Relaxed structures from a DFT study of an adatom of N on free-standing monolayer 2H-WS2

They can include metastable forms and reference structures, such as a clean host or a free molecule. Learned potentials proposed many of the starting structures, and made any amorphous part.

A slab (NS72W36, charge +1, net moment 2 μB), relaxed in HSE06:
109
Lattice="18.9535 0 0 -9.4768 16.4142 0 0 0 19" pbc="T T F"
S 0 1.819 7.186
S 3.162 1.825 7.18
S 6.319 1.824 7.177
S 9.477 1.824 7.176
S 12.634 1.824 7.177
S 15.792 1.825 7.181
S -1.58 4.558 7.178
S 1.58 4.558 7.178
S 4.739 4.559 7.177
S 7.898 4.558 7.177
S 11.056 4.558 7.177
S 14.215 4.559 7.177
S -3.16 7.295 7.178
S 0 7.295 7.177
S 3.16 7.295 7.178
S 6.318 7.292 7.181
S 9.477 7.293 7.183
S 12.636 7.292 7.181
S -4.742 10.033 7.186
S -1.58 10.032 7.178
S 1.58 10.032 7.178
S 4.742 10.033 7.186
S 7.897 10.023 7.185
S 11.057 10.023 7.185
S -6.311 12.77 7.185
S -3.156 12.768 7.181
S 0 12.767 7.177
S 3.156 12.768 7.181
S 6.311 12.77 7.185
S 9.477 12.766 7.246
S -7.891 15.506 7.185
S -4.736 15.503 7.183
S -1.578 15.503 7.177
S 1.578 15.503 7.177
S 4.736 15.503 7.183
S 7.891 15.506 7.185
W 3.165 0.007 8.745
W 6.322 0.002 8.738
W 9.477 0.001 8.736
W 12.632 0.002 8.738
W 15.789 0.007 8.745
W -1.582 2.737 8.739
W 1.582 2.737 8.739
W 4.742 2.737 8.737
W 7.898 2.735 8.736
W 11.055 2.735 8.736
W 14.212 2.737 8.737
W -3.159 5.471 8.736
W 0 5.471 8.736
W 3.159 5.471 8.736
W 6.318 5.468 8.737
W 9.477 5.467 8.738
W 12.635 5.468 8.737
W -4.738 8.204 8.74
W -1.58 8.207 8.736
W 1.58 8.207 8.736
W 4.739 8.204 8.739
W 7.894 8.199 8.745
W 11.059 8.198 8.745
W -3.157 10.944 8.74
W 0 10.943 8.736
W 3.157 10.944 8.739
W 6.321 10.944 8.749
W 12.633 10.944 8.749
W -4.729 13.68 8.745
W -1.577 13.68 8.737
W 1.577 13.68 8.737
W 4.73 13.68 8.745
W 9.477 16.41 8.748
W 9.477 10.89 8.756
W -7.852 13.705 8.756
W 7.852 13.705 8.756
S 9.477 12.766 10.247
S 0 1.828 10.299
S 3.164 1.833 10.299
S 6.321 1.826 10.296
S 9.477 1.824 10.295
S 12.632 1.826 10.296
S 15.789 1.833 10.299
S -1.579 4.561 10.296
S 1.58 4.561 10.296
S 4.738 4.559 10.296
S 7.897 4.556 10.296
S 11.056 4.556 10.296
S 14.215 4.559 10.296
S -3.157 7.294 10.296
S 0 7.295 10.294
S 3.157 7.294 10.296
S 6.313 7.286 10.299
S 9.477 7.283 10.302
S 12.641 7.286 10.299
S -4.734 10.028 10.299
S -1.578 10.03 10.296
S 1.578 10.03 10.296
S 4.734 10.028 10.299
S 7.881 10.008 10.314
S 11.073 10.008 10.314
S -6.29 12.764 10.314
S -3.148 12.766 10.299
S 0 12.766 10.296
S 3.148 12.766 10.299
S 6.29 12.764 10.314
S -7.886 15.528 10.314
S -4.728 15.508 10.302
S -1.576 15.504 10.296
S 1.576 15.504 10.296
S 4.728 15.508 10.302
S 7.886 15.528 10.314
N 9.476 12.767 11.824

A slab (NS72W36, net moment 1 μB), relaxed in HSE06:
109
Lattice="18.9535 0 0 -9.4768 16.4142 0 0 0 19" pbc="T T F"
S 0.004 1.829 7.202
S 3.158 1.823 7.211
S 6.317 1.823 7.209
S 9.476 1.823 7.207
S 12.635 1.825 7.205
S 15.793 1.842 7.191
S -1.578 4.562 7.209
S 1.581 4.562 7.209
S 4.738 4.559 7.209
S 7.897 4.559 7.208
S 11.056 4.56 7.206
S 14.214 4.564 7.206
S -3.158 7.297 7.208
S 0.001 7.296 7.21
S 3.158 7.295 7.209
S 6.317 7.294 7.207
S 9.477 7.294 7.206
S 12.637 7.296 7.208
S -4.736 10.031 7.209
S -1.579 10.031 7.211
S 1.578 10.03 7.21
S 4.735 10.027 7.206
S 7.898 10.029 7.205
S 11.06 10.027 7.206
S -6.314 12.766 7.209
S -3.158 12.766 7.21
S -0.001 12.766 7.21
S 3.157 12.765 7.209
S 6.304 12.756 7.194
S 9.494 12.755 7.19
S -7.891 15.503 7.203
S -4.736 15.502 7.209
S -1.58 15.501 7.21
S 1.575 15.501 7.206
S 4.725 15.496 7.196
S 7.902 15.505 7.228
W 15.771 0.029 8.747
W 7.909 13.641 8.743
W 0.021 0.014 8.767
W 6.318 0 8.768
W 9.476 0 8.766
W 1.577 2.739 8.767
W 4.739 2.736 8.767
W 7.897 2.735 8.766
W 11.056 2.736 8.764
W 14.218 2.739 8.762
W 17.372 2.734 8.763
W -3.16 5.473 8.766
W 0.002 5.473 8.768
W 3.16 5.471 8.768
W 6.318 5.471 8.766
W 9.477 5.471 8.765
W 12.635 5.472 8.765
W -4.738 8.207 8.767
W -1.579 8.207 8.768
W 1.579 8.207 8.768
W 4.739 8.206 8.766
W 7.898 8.206 8.764
W 11.057 8.206 8.765
W -6.317 10.941 8.766
W -3.158 10.943 8.768
W 0 10.943 8.769
W 3.159 10.941 8.767
W 6.315 10.941 8.76
W 9.481 10.942 8.762
W -4.736 13.679 8.768
W -1.579 13.678 8.769
W 1.578 13.679 8.767
W 4.74 13.679 8.762
W 11.054 13.677 8.763
W -6.316 16.41 8.767
W 3.156 16.412 8.761
S 0 1.831 10.327
S 3.159 1.823 10.325
S 6.318 1.824 10.325
S 9.478 1.824 10.324
S 12.636 1.824 10.32
S 15.794 1.826 10.324
S -1.58 4.558 10.322
S 1.58 4.562 10.327
S 4.739 4.559 10.325
S 7.898 4.559 10.324
S 11.056 4.559 10.323
S 14.214 4.56 10.323
S -3.159 7.295 10.326
S 0 7.295 10.327
S 3.16 7.295 10.326
S 6.319 7.295 10.324
S 9.477 7.295 10.323
S 12.636 7.295 10.324
S -4.738 10.031 10.326
S -1.579 10.031 10.327
S 1.58 10.031 10.327
S 4.739 10.03 10.324
S 7.897 10.031 10.32
S 11.056 10.03 10.323
S -6.319 12.766 10.323
S -3.158 12.766 10.327
S 0.001 12.767 10.327
S 3.162 12.768 10.322
S 6.321 12.762 10.318
S 9.477 12.765 10.323
S -7.891 15.499 10.327
S -4.736 15.502 10.327
S -1.579 15.503 10.326
S 1.579 15.503 10.324
S 4.736 15.506 10.318
S 7.876 15.485 10.276
N 7.98 15.555 11.81

A slab (NS72W36, charge -1), relaxed in r2SCAN+rVV10:
109
Lattice="19.0199 0 0 -9.5099 16.4717 0 0 0 19" pbc="T T F"
S 3.168 1.829 7.207
S 6.34 1.829 7.211
S 9.51 1.829 7.21
S 12.683 1.829 7.206
S 0 1.852 7.184
S 15.851 1.853 7.183
S -1.585 4.581 7.211
S 1.584 4.581 7.209
S 4.754 4.576 7.211
S 7.925 4.576 7.212
S 11.097 4.576 7.211
S 14.267 4.581 7.209
S -3.169 7.323 7.216
S -0.001 7.323 7.215
S 3.168 7.321 7.214
S 6.339 7.322 7.21
S 9.512 7.322 7.211
S 12.683 7.322 7.215
S -4.751 10.065 7.215
S -1.585 10.065 7.217
S 1.582 10.065 7.214
S 4.75 10.063 7.208
S 7.926 10.069 7.206
S 11.101 10.064 7.209
S -6.334 12.808 7.21
S -3.168 12.809 7.215
S -0.002 12.809 7.214
S 3.165 12.808 7.208
S 6.321 12.8 7.181
S 9.531 12.8 7.183
S -7.905 15.545 7.183
S 4.736 15.545 7.182
S -4.75 15.553 7.209
S -1.585 15.554 7.214
S 1.581 15.553 7.208
S 7.926 15.557 7.203
W 0.021 0.011 8.732
W 15.83 0.012 8.732
W 7.925 13.703 8.731
W 6.339 -0.001 8.774
W 9.511 -0.002 8.773
W 1.577 2.746 8.764
W 4.753 2.744 8.77
W 7.925 2.744 8.773
W 11.098 2.744 8.77
W 14.274 2.746 8.764
W 17.435 2.74 8.761
W -3.17 5.492 8.775
W 0.001 5.492 8.775
W 3.168 5.49 8.774
W 6.339 5.491 8.773
W 9.511 5.491 8.773
W 12.682 5.49 8.775
W -4.753 8.237 8.779
W -1.584 8.236 8.78
W 1.584 8.236 8.778
W 4.755 8.237 8.773
W 7.926 8.238 8.77
W 11.096 8.238 8.774
W -6.338 10.98 8.774
W -3.169 10.981 8.779
W 0 10.981 8.779
W 3.169 10.98 8.773
W 6.335 10.988 8.762
W 9.516 10.988 8.763
W -4.753 13.726 8.774
W -1.585 13.725 8.778
W 1.584 13.726 8.773
W 4.759 13.729 8.758
W 11.091 13.729 8.76
W -6.343 16.464 8.764
W 3.174 16.464 8.762
S -0.005 1.81 10.324
S 3.162 1.825 10.326
S 6.338 1.83 10.334
S 9.513 1.83 10.334
S 12.688 1.825 10.325
S 15.856 1.811 10.324
S -1.584 4.565 10.331
S 1.583 4.57 10.335
S 4.754 4.573 10.334
S 7.925 4.575 10.334
S 11.097 4.573 10.334
S 14.268 4.569 10.335
S -3.169 7.319 10.342
S 0.001 7.319 10.341
S 3.171 7.32 10.337
S 6.342 7.323 10.334
S 9.509 7.323 10.334
S 12.68 7.32 10.338
S -4.756 10.067 10.341
S -1.584 10.066 10.342
S 1.587 10.067 10.34
S 4.759 10.071 10.333
S 7.925 10.076 10.325
S 11.092 10.071 10.335
S -6.348 12.816 10.331
S -3.171 12.812 10.341
S 0.002 12.812 10.34
S 3.179 12.816 10.329
S 6.354 12.825 10.322
S 9.497 12.825 10.323
S -7.944 15.561 10.324
S -4.761 15.557 10.335
S -1.584 15.557 10.337
S 1.592 15.557 10.333
S 4.774 15.56 10.322
S 7.925 15.555 10.329
N 7.926 15.554 11.819

A slab (NS72W36, charge -1), relaxed in HSE06:
109
Lattice="18.9535 0 0 -9.4768 16.4142 0 0 0 19" pbc="T T F"
S 0 1.848 7.193
S 3.158 1.823 7.218
S 6.318 1.822 7.224
S 9.477 1.822 7.224
S 12.637 1.823 7.218
S 15.795 1.848 7.193
S -1.579 4.567 7.221
S 1.579 4.566 7.221
S 4.738 4.56 7.224
S 7.897 4.559 7.226
S 11.057 4.56 7.224
S 14.216 4.566 7.221
S -3.158 7.298 7.228
S -0.001 7.299 7.228
S 3.157 7.296 7.228
S 6.317 7.296 7.224
S 9.478 7.296 7.224
S 12.638 7.296 7.228
S -4.735 10.03 7.228
S -1.579 10.031 7.232
S 1.576 10.03 7.228
S 4.733 10.028 7.221
S 7.898 10.032 7.218
S 11.062 10.028 7.221
S -6.311 12.763 7.221
S -3.156 12.764 7.228
S -0.002 12.764 7.228
S 3.153 12.763 7.221
S 6.297 12.755 7.193
S 9.498 12.755 7.193
S -7.876 15.49 7.193
S -4.733 15.498 7.221
S -1.579 15.499 7.228
S 1.574 15.498 7.221
S 4.718 15.49 7.193
S 7.897 15.502 7.209
W 0.019 0.011 8.735
W 15.776 0.011 8.736
W 7.897 13.657 8.736
W 6.317 -0.002 8.783
W 9.478 -0.002 8.783
W 1.572 2.736 8.77
W 4.737 2.734 8.779
W 7.897 2.735 8.782
W 11.058 2.734 8.779
W 14.223 2.736 8.77
W 17.374 2.731 8.765
W -3.159 5.473 8.782
W 0 5.473 8.782
W 3.157 5.471 8.783
W 6.317 5.472 8.782
W 9.478 5.472 8.782
W 12.637 5.471 8.783
W -4.737 8.208 8.787
W -1.579 8.207 8.789
W 1.578 8.208 8.787
W 4.738 8.208 8.783
W 7.898 8.209 8.779
W 11.057 8.208 8.783
W -6.316 10.942 8.782
W -3.158 10.942 8.789
W 0 10.942 8.789
W 3.158 10.942 8.782
W 6.313 10.949 8.77
W 9.482 10.949 8.77
W -4.737 13.678 8.782
W -1.579 13.677 8.787
W 1.578 13.678 8.782
W 4.742 13.68 8.765
W 11.053 13.68 8.765
W -6.321 16.407 8.77
W 3.162 16.407 8.77
S -0.006 1.803 10.323
S 3.15 1.818 10.328
S 6.315 1.823 10.339
S 9.48 1.823 10.339
S 12.645 1.818 10.328
S 15.801 1.804 10.323
S -1.579 4.548 10.333
S 1.577 4.552 10.337
S 4.737 4.557 10.339
S 7.897 4.559 10.339
S 11.058 4.557 10.339
S 14.218 4.553 10.337
S -3.159 7.292 10.345
S 0 7.292 10.345
S 3.16 7.294 10.342
S 6.319 7.298 10.339
S 9.476 7.298 10.339
S 12.635 7.294 10.342
S -4.74 10.032 10.345
S -1.579 10.031 10.347
S 1.582 10.032 10.345
S 4.743 10.037 10.337
S 7.897 10.041 10.328
S 11.052 10.037 10.337
S -6.327 12.772 10.333
S -3.161 12.768 10.345
S 0.002 12.768 10.345
S 3.169 12.772 10.333
S 6.332 12.782 10.323
S 9.463 12.782 10.323
S -7.917 15.507 10.323
S -4.746 15.503 10.337
S -1.579 15.503 10.342
S 1.587 15.503 10.337
S 4.759 15.507 10.323
S 7.897 15.502 10.329
N 7.898 15.503 11.807

A slab (NS72W36, charge -2, net moment 1 μB), relaxed in r2SCAN+rVV10:
109
Lattice="19.0199 0 0 -9.5099 16.4717 0 0 0 19" pbc="T T F"
S -3.164 7.325 7.648
S 3.169 7.326 7.647
S 6.338 7.301 7.647
S 9.512 7.296 7.645
S 12.687 7.298 7.646
S -4.746 10.067 7.642
S -1.581 10.082 7.646
S 1.585 10.083 7.647
S 4.749 10.068 7.638
S 7.923 10.053 7.637
S 11.101 10.053 7.636
S 6.323 1.822 7.717
S 9.511 1.824 7.699
S 12.702 1.82 7.717
S 4.745 4.547 7.695
S 14.276 4.545 7.692
S -1.574 4.585 7.703
S 1.579 4.589 7.695
S 7.923 4.551 7.674
S 11.103 4.552 7.675
S 0 7.324 7.668
S -6.322 12.81 7.67
S -3.169 12.832 7.674
S 0.002 12.832 7.672
S 3.173 12.831 7.673
S 6.326 12.812 7.669
S 9.51 12.812 7.671
S -4.784 15.577 7.736
S -1.592 15.57 7.701
S 1.597 15.57 7.698
S 4.786 15.579 7.736
S 3.136 1.82 7.776
S 15.887 1.821 7.775
S -7.944 15.566 7.789
S 7.944 15.567 7.784
S 0.004 1.77 7.987
W -3.176 5.521 9.233
W 3.17 5.524 9.232
W 6.343 5.483 9.228
W 9.511 5.477 9.223
W 12.685 5.482 9.229
W -4.754 8.238 9.202
W 4.756 8.244 9.201
W 7.927 8.223 9.198
W 11.099 8.225 9.198
W -1.587 8.262 9.211
W 1.591 8.259 9.21
W -3.164 10.983 9.213
W -0.001 10.988 9.215
W 3.173 10.983 9.212
W 6.332 10.96 9.204
W 9.514 10.955 9.201
W 12.686 10.961 9.206
W -1.582 13.73 9.242
W 1.587 13.732 9.242
W 4.75 2.737 9.289
W 7.925 2.743 9.257
W 11.1 2.74 9.257
W 14.273 2.741 9.29
W 0.009 5.518 9.258
W -4.749 13.718 9.253
W 4.752 13.717 9.252
W 7.899 13.678 9.254
W 11.123 13.674 9.255
W -6.347 16.453 9.348
W -3.172 16.467 9.279
W 0.006 16.469 9.26
W 3.171 16.466 9.279
W 6.355 16.456 9.347
W -1.616 2.848 9.353
W 1.623 2.862 9.351
W 9.506 16.325 9.488
S 6.351 1.832 10.836
S 9.511 1.831 10.817
S 12.674 1.83 10.837
S 4.76 4.603 10.805
S 7.928 4.585 10.796
S 11.096 4.585 10.796
S 14.262 4.601 10.81
S 6.342 7.328 10.765
S 9.512 7.319 10.763
S 12.681 7.325 10.767
S -3.176 7.359 10.776
S 0.001 7.371 10.782
S 3.182 7.36 10.775
S 7.926 10.043 10.758
S 11.097 10.043 10.76
S -4.751 10.057 10.766
S -1.583 10.078 10.776
S 1.588 10.079 10.774
S 4.754 10.058 10.768
S 9.509 12.746 10.791
S -6.315 12.751 10.8
S -3.16 12.794 10.796
S 0.002 12.803 10.793
S 3.164 12.793 10.796
S 6.319 12.753 10.799
S -1.575 15.545 10.821
S 1.58 15.545 10.823
S 3.169 1.841 10.886
S 15.853 1.843 10.888
S -1.621 4.701 10.852
S 1.627 4.705 10.857
S -7.852 15.396 10.897
S 7.851 15.395 10.9
S -4.729 15.525 10.854
S 4.732 15.527 10.852
S 0.005 2.355 11.147
N 0.007 0.797 11.364

A slab (NS72W36, charge -2, net moment 1 μB), relaxed in r2SCAN+rVV10:
109
Lattice="19.0199 0 0 -9.5099 16.4717 0 0 0 19" pbc="T T F"
S -3.166 7.326 7.65
S 3.167 7.327 7.649
S 6.335 7.3 7.648
S 9.51 7.297 7.647
S 12.684 7.298 7.648
S -4.748 10.068 7.643
S -1.583 10.083 7.648
S 1.583 10.084 7.649
S 4.746 10.069 7.639
S 7.92 10.054 7.638
S 11.099 10.054 7.637
S 6.321 1.823 7.719
S 9.509 1.825 7.702
S 12.7 1.821 7.719
S 4.743 4.547 7.697
S 14.274 4.545 7.694
S -1.576 4.587 7.704
S 1.577 4.59 7.697
S 7.92 4.552 7.676
S 11.1 4.553 7.677
S -0.002 7.326 7.669
S -6.324 12.81 7.671
S -3.171 12.832 7.676
S 0 12.834 7.674
S 3.17 12.831 7.674
S 6.324 12.813 7.67
S 9.507 12.812 7.67
S -4.785 15.578 7.737
S -1.595 15.571 7.703
S 1.595 15.571 7.7
S 4.784 15.58 7.737
S 3.134 1.82 7.777
S 15.886 1.822 7.776
S -7.946 15.567 7.788
S 7.943 15.568 7.783
S 0.002 1.775 7.985
W -3.178 5.522 9.235
W 3.168 5.525 9.234
W 6.341 5.484 9.23
W 9.508 5.479 9.225
W 12.683 5.483 9.23
W -4.756 8.239 9.203
W 4.755 8.245 9.202
W 7.924 8.224 9.199
W 11.097 8.226 9.199
W -1.589 8.263 9.212
W 1.589 8.26 9.212
W -3.166 10.983 9.214
W -0.003 10.99 9.217
W 3.171 10.984 9.214
W 6.329 10.962 9.205
W 9.512 10.955 9.201
W 12.685 10.962 9.206
W -1.584 13.731 9.244
W 1.585 13.733 9.244
W 4.747 2.737 9.291
W 7.922 2.743 9.259
W 11.099 2.741 9.259
W 14.271 2.741 9.291
W 0.006 5.519 9.259
W -4.752 13.719 9.254
W 4.75 13.719 9.253
W 7.898 13.679 9.253
W 11.119 13.675 9.254
W -6.35 16.453 9.348
W -3.174 16.469 9.281
W 0.004 16.469 9.262
W 3.169 16.468 9.28
W 6.354 16.456 9.348
W -1.618 2.85 9.354
W 1.621 2.863 9.353
W 9.504 16.33 9.484
S 6.348 1.833 10.838
S 9.509 1.832 10.819
S 12.672 1.831 10.839
S 4.757 4.603 10.807
S 7.926 4.585 10.798
S 11.094 4.586 10.797
S 14.26 4.602 10.811
S 6.341 7.328 10.767
S 9.51 7.321 10.765
S 12.679 7.326 10.769
S -3.178 7.36 10.777
S -0.001 7.373 10.784
S 3.179 7.361 10.777
S 7.923 10.044 10.759
S 11.096 10.044 10.761
S -4.754 10.058 10.768
S -1.586 10.079 10.778
S 1.586 10.08 10.775
S 4.752 10.059 10.77
S 9.507 12.747 10.79
S -6.319 12.752 10.8
S -3.162 12.795 10.797
S 0 12.805 10.795
S 3.162 12.794 10.797
S 6.318 12.755 10.799
S -1.578 15.546 10.822
S 1.579 15.546 10.825
S 3.166 1.841 10.888
S 15.852 1.842 10.889
S -1.624 4.702 10.854
S 1.624 4.706 10.858
S -7.857 15.397 10.895
S 7.853 15.398 10.898
S -4.732 15.527 10.855
S 4.731 15.528 10.853
S 0.003 2.359 11.149
N 0.006 0.801 11.363

A slab (NS72W36, charge -2, net moment 1 μB), relaxed in r2SCAN+rVV10:
109
Lattice="19.0199 0 0 -9.5099 16.4717 0 0 0 19" pbc="T T F"
S 0 1.85 7.181
S 3.166 1.828 7.206
S 6.34 1.828 7.211
S 9.511 1.829 7.211
S 12.682 1.828 7.204
S 15.851 1.85 7.182
S -1.586 4.579 7.209
S 1.584 4.579 7.209
S 4.754 4.576 7.211
S 7.925 4.575 7.212
S 11.097 4.574 7.211
S 14.267 4.58 7.208
S -3.169 7.322 7.214
S 0 7.323 7.214
S 3.168 7.321 7.213
S 6.339 7.321 7.21
S 9.512 7.322 7.211
S 12.681 7.322 7.214
S -4.752 10.065 7.215
S -1.586 10.066 7.217
S 1.583 10.064 7.214
S 4.751 10.064 7.208
S 7.925 10.069 7.206
S 11.1 10.063 7.208
S -6.337 12.809 7.21
S -3.168 12.808 7.214
S -0.001 12.809 7.214
S 3.166 12.809 7.208
S 6.322 12.801 7.181
S 9.528 12.802 7.182
S -7.908 15.545 7.182
S 4.738 15.545 7.182
S -4.751 15.554 7.208
S -1.586 15.554 7.214
S 1.582 15.552 7.208
S 7.924 15.556 7.204
W 0.019 0.011 8.731
W 15.831 0.01 8.731
W 7.924 13.704 8.731
W 1.574 2.744 8.76
W 4.753 2.744 8.767
W 7.925 2.743 8.77
W 11.099 2.742 8.767
W 14.273 2.744 8.76
W 17.437 2.738 8.756
W -3.17 5.49 8.771
W -0.001 5.491 8.771
W 3.169 5.49 8.771
W 6.339 5.491 8.77
W 9.511 5.491 8.77
W 12.682 5.489 8.771
W -4.754 8.236 8.775
W -1.585 8.234 8.776
W 1.585 8.235 8.775
W 4.755 8.237 8.771
W 7.925 8.239 8.767
W 11.095 8.238 8.771
W -6.34 10.98 8.771
W -3.17 10.981 8.776
W 0.001 10.981 8.776
W 3.169 10.981 8.77
W 6.336 10.99 8.76
W 9.515 10.99 8.76
W -4.754 13.726 8.771
W -1.585 13.725 8.775
W 1.585 13.725 8.77
W 4.762 13.727 8.756
W 11.089 13.73 8.757
W -6.345 16.462 8.76
W -3.172 16.47 8.771
W 0.002 16.469 8.771
W 3.175 16.464 8.76
S -0.005 1.811 10.32
S 3.16 1.825 10.319
S 6.337 1.829 10.329
S 9.514 1.83 10.328
S 12.688 1.824 10.321
S 15.856 1.811 10.318
S -1.586 4.564 10.325
S 1.582 4.568 10.328
S 4.754 4.573 10.329
S 7.925 4.575 10.329
S 11.097 4.571 10.328
S 14.269 4.568 10.328
S -3.17 7.317 10.335
S 0.001 7.318 10.335
S 3.171 7.32 10.332
S 6.342 7.322 10.329
S 9.509 7.323 10.328
S 12.678 7.32 10.332
S -4.757 10.067 10.335
S -1.586 10.066 10.335
S 1.587 10.066 10.334
S 4.76 10.072 10.328
S 7.924 10.077 10.319
S 11.091 10.071 10.329
S -6.35 12.817 10.324
S -3.172 12.811 10.334
S 0.003 12.812 10.334
S 3.179 12.817 10.324
S 6.353 12.825 10.319
S 9.497 12.826 10.318
S -7.944 15.56 10.319
S -4.761 15.557 10.329
S -1.586 15.558 10.331
S 1.592 15.556 10.328
S 4.774 15.56 10.318
S 7.924 15.557 10.328
N 7.924 15.558 11.819

A slab (NS72W36, net moment 1 μB), relaxed in r2SCAN+rVV10:
109
Lattice="19.0199 0 0 -9.5099 16.4717 0 0 0 19" pbc="T T F"
S 15.847 1.834 7.348
S 9.515 12.805 7.346
S 7.933 15.561 7.28
S 0.007 1.823 7.365
S 3.171 1.83 7.391
S 6.34 1.83 7.4
S 9.508 1.83 7.397
S 12.677 1.83 7.381
S -1.582 4.578 7.378
S 1.587 4.573 7.391
S 4.755 4.574 7.399
S 7.924 4.574 7.399
S 11.094 4.575 7.393
S 14.264 4.576 7.383
S -3.169 7.322 7.389
S 0.003 7.321 7.393
S 3.172 7.319 7.397
S 6.339 7.318 7.395
S 9.51 7.319 7.392
S 12.68 7.32 7.391
S -4.753 10.066 7.389
S -1.583 10.067 7.394
S 1.586 10.066 7.394
S 4.756 10.065 7.387
S 7.924 10.062 7.378
S 11.096 10.064 7.382
S -6.335 12.813 7.379
S -3.168 12.814 7.394
S 0 12.813 7.395
S 3.167 12.81 7.379
S 6.338 12.805 7.351
S -7.927 15.567 7.368
S -4.756 15.56 7.393
S -1.585 15.558 7.399
S 1.585 15.559 7.39
S 4.751 15.56 7.355
W 12.695 0 8.94
W 1.576 2.736 8.945
W 14.273 2.735 8.934
W 17.433 2.731 8.925
W -3.168 5.485 8.945
W 0 5.485 8.95
W -6.343 10.985 8.945
W 3.176 10.986 8.95
W 6.348 10.993 8.937
W 9.505 10.993 8.932
W 4.768 13.733 8.924
W 11.082 13.731 8.925
W 7.931 13.762 8.875
W -6.352 16.469 8.947
W 6.377 16.459 8.881
W 9.47 16.45 8.907
W 6.337 0 8.961
W 9.515 0 8.959
W 4.752 2.743 8.96
W 7.925 2.744 8.962
W 11.099 2.743 8.954
W 3.168 5.487 8.959
W 6.34 5.491 8.961
W 9.511 5.491 8.958
W 12.683 5.488 8.952
W -4.755 8.235 8.952
W -1.584 8.234 8.954
W 1.587 8.236 8.957
W 4.757 8.239 8.957
W 7.926 8.24 8.952
W 11.094 8.239 8.951
W -3.171 10.982 8.955
W 0.003 10.982 8.957
W -4.76 13.729 8.952
W -1.584 13.727 8.959
W 1.592 13.729 8.951
N 7.894 15.531 10.05
S -0.024 1.794 10.49
S 3.156 1.823 10.514
S 6.337 1.829 10.524
S 9.517 1.83 10.521
S 12.696 1.824 10.506
S 15.869 1.783 10.478
S -1.587 4.555 10.502
S 1.577 4.563 10.515
S 4.752 4.574 10.523
S 7.927 4.577 10.524
S 11.1 4.573 10.517
S 14.273 4.56 10.506
S -3.17 7.314 10.513
S -0.001 7.315 10.516
S 3.172 7.322 10.52
S 6.343 7.327 10.52
S 9.511 7.326 10.516
S 12.68 7.321 10.514
S -4.761 10.068 10.513
S -1.585 10.065 10.518
S 1.592 10.07 10.517
S 4.768 10.081 10.51
S 7.928 10.082 10.504
S 11.085 10.08 10.505
S -6.359 12.818 10.503
S -3.175 12.813 10.518
S 0.007 12.814 10.518
S 3.191 12.822 10.504
S 6.375 12.856 10.479
S 9.477 12.851 10.475
S -7.969 15.552 10.492
S -4.769 15.556 10.517
S -1.583 15.557 10.522
S 1.604 15.559 10.513
S 4.811 15.561 10.482
S 7.95 15.565 11.72

A slab (NS72W36, net moment 1 μB), relaxed in HSE06:
109
Lattice="18.9535 0 0 -9.4768 16.4142 0 0 0 19" pbc="T T F"
S 7.905 15.506 7.287
S 0.007 1.815 7.37
S 3.159 1.823 7.39
S 6.317 1.824 7.397
S 9.475 1.823 7.394
S 12.633 1.823 7.38
S 15.792 1.826 7.352
S -1.577 4.561 7.378
S 1.582 4.556 7.391
S 4.739 4.558 7.397
S 7.896 4.558 7.397
S 11.055 4.559 7.392
S 14.215 4.559 7.382
S -3.158 7.296 7.388
S 0.002 7.295 7.392
S 3.161 7.293 7.396
S 6.317 7.293 7.394
S 9.476 7.293 7.392
S 12.635 7.294 7.39
S -4.737 10.031 7.388
S -1.578 10.031 7.392
S 1.581 10.03 7.392
S 4.74 10.03 7.388
S 7.896 10.028 7.38
S 11.056 10.03 7.382
S -6.314 12.767 7.378
S -3.158 12.768 7.392
S 0 12.767 7.392
S 3.156 12.764 7.379
S 6.319 12.761 7.356
S 9.478 12.762 7.351
S -7.902 15.512 7.37
S -4.74 15.505 7.391
S -1.58 15.504 7.396
S 1.58 15.504 7.388
S 4.735 15.505 7.357
W 12.65 0 8.935
W 1.572 2.726 8.942
W 11.06 2.734 8.947
W 14.223 2.725 8.93
W 17.372 2.723 8.923
W -3.158 5.466 8.94
W 0 5.466 8.945
W 12.638 5.468 8.946
W -4.739 8.206 8.946
W -1.579 8.205 8.948
W 7.898 8.21 8.947
W 11.055 8.21 8.946
W -6.321 10.946 8.94
W -3.16 10.943 8.948
W 3.164 10.947 8.945
W 6.325 10.954 8.935
W 9.472 10.954 8.93
W -4.743 13.68 8.945
W 1.586 13.68 8.945
W 4.749 13.684 8.921
W 7.903 13.716 8.88
W 11.045 13.682 8.923
W -6.33 16.412 8.942
W 6.354 16.399 8.881
W 9.437 16.391 8.908
W 6.315 -0.001 8.954
W 9.481 0 8.951
W 4.735 2.733 8.954
W 7.898 2.735 8.955
W 3.157 5.468 8.953
W 6.318 5.471 8.955
W 9.478 5.471 8.952
W 1.581 8.207 8.951
W 4.741 8.21 8.951
W 0.002 10.944 8.95
W -1.579 13.679 8.951
N 7.866 15.483 10.047
S -0.023 1.793 10.484
S 3.147 1.816 10.505
S 6.315 1.822 10.513
S 9.483 1.823 10.51
S 12.65 1.818 10.496
S 15.812 1.779 10.471
S -1.582 4.541 10.493
S 1.572 4.548 10.505
S 14.222 4.545 10.497
S 4.736 4.557 10.513
S 7.899 4.56 10.512
S 11.061 4.557 10.507
S -3.159 7.289 10.502
S -0.001 7.29 10.506
S 3.16 7.296 10.51
S 6.32 7.3 10.51
S 9.478 7.3 10.507
S 12.636 7.295 10.504
S -4.744 10.033 10.502
S -1.58 10.03 10.506
S 1.585 10.034 10.506
S 4.749 10.044 10.501
S 7.9 10.045 10.496
S 11.047 10.043 10.497
S -6.335 12.773 10.493
S -3.164 12.768 10.506
S 0.006 12.769 10.506
S 3.177 12.777 10.494
S 6.348 12.808 10.473
S 9.447 12.803 10.47
S -7.936 15.497 10.485
S -4.751 15.501 10.505
S -1.578 15.502 10.51
S 1.597 15.504 10.502
S 4.79 15.507 10.473
S 7.938 15.525 11.713
